Relaxed structures: Fm-3m NaBr(100) on Pa-3 PtP2(100)

2 cells of NaBr(100) on 1 of PtP2(100), with [010] along [010]; the film is strained by −3.0% and −3.0% in the plane and +1.3% along its normal. The learned potential PET-MAD placed the film on the substrate, for up to three pairs of terminations. DFT then relaxed up to 6 Å on each side of the interface, with the rest of the substrate held and the rest of the film rigid, and the same atoms of each slab alone.

The interface (14 Br, 14 Na, 32 P and 16 Pt atoms), relaxed in r2SCAN+rVV10:
76
Lattice="5.7128 0 0 0 5.7128 0 0 0 56" pbc="T T F"
P 5.02 0.727 7.073
P 3.548 3.588 7.078
Pt 2.9 0.003 7.756
Pt 5.668 2.86 7.754
P 2.221 2.241 8.176
P 0.633 5.098 8.178
P 5.078 2.217 9.899
P 3.492 5.073 9.902
Pt 2.852 2.851 10.511
Pt 0.004 5.709 10.513
P 2.219 0.636 11.12
P 0.638 3.492 11.118
P 5.085 0.628 12.724
P 3.484 3.484 12.724
Pt 2.856 0 13.352
Pt 0 2.856 13.352
P 2.228 2.228 13.98
P 0.628 5.085 13.98
P 5.085 2.228 15.58
P 3.484 5.085 15.58
Pt 0 0 16.208
Pt 2.856 2.856 16.208
P 2.228 0.628 16.836
P 0.628 3.484 16.836
P 5.085 0.628 18.437
P 3.484 3.484 18.437
Pt 2.856 0 19.065
Pt 0 2.856 19.065
P 2.228 2.228 19.693
P 0.628 5.085 19.693
P 5.085 2.228 21.293
P 3.484 5.085 21.293
Pt 0 0 21.921
Pt 2.856 2.856 21.921
P 2.228 0.628 22.549
P 0.628 3.484 22.549
P 5.074 0.631 24.158
P 3.489 3.486 24.155
Pt 5.703 2.852 24.782
Pt 2.858 5.705 24.785
P 2.227 2.21 25.397
P 0.62 5.076 25.416
P 5.085 2.27 27.039
P 3.475 5.121 27.052
Pt 0.031 0.016 27.53
Pt 2.809 2.871 27.5
P 2.201 0.731 28.206
P 0.643 3.567 28.225
Br 5.381 0.57 30.649
Na 5.566 3.42 31.016
Na 2.556 0.584 31.066
Br 2.738 3.446 31.101
Na 5.46 0.526 33.918
Br 2.609 0.539 33.987
Na 2.658 3.394 33.997
Br 5.514 3.384 33.97
Na 2.629 0.528 36.955
Br 5.485 0.528 36.955
Br 2.629 3.384 36.955
Na 5.485 3.384 36.955
Br 2.629 0.528 39.938
Na 5.485 0.528 39.938
Na 2.629 3.384 39.938
Br 5.485 3.384 39.938
Na 2.629 0.528 42.921
Br 5.485 0.528 42.921
Br 2.629 3.384 42.921
Na 5.485 3.384 42.921
Br 2.635 0.528 45.883
Na 5.495 0.532 45.924
Na 2.639 3.388 45.924
Br 5.491 3.385 45.883
Na 2.635 0.529 48.81
Na 5.491 3.385 48.81
Br 5.491 0.527 48.961
Br 2.635 3.384 48.961

The strained slab of Fm-3m NaBr(100) alone (14 Br and 14 Na atoms), relaxed in r2SCAN+rVV10:
28
Lattice="5.7128 0 0 0 5.7128 0 0 0 32" pbc="T T F"
Br 5.477 0.498 6.984
Br 2.62 3.353 6.982
Na 2.619 0.498 7.137
Na 5.474 3.355 7.136
Na 5.472 0.498 10.006
Na 2.614 3.354 10.001
Br 2.616 0.497 10.052
Br 5.473 3.353 10.052
Na 2.611 0.495 13.013
Br 5.467 0.495 13.013
Br 2.611 3.352 13.013
Na 5.467 3.352 13.013
Br 2.611 0.495 15.996
Na 5.467 0.495 15.996
Na 2.611 3.352 15.996
Br 5.467 3.352 15.996
Na 2.611 0.495 18.979
Br 5.467 0.495 18.979
Br 2.611 3.352 18.979
Na 5.467 3.352 18.979
Br 2.617 0.496 21.942
Br 5.473 3.352 21.942
Na 5.477 0.499 21.982
Na 2.62 3.356 21.982
Na 2.617 0.496 24.868
Na 5.473 3.353 24.868
Br 5.473 0.495 25.018
Br 2.617 3.351 25.018
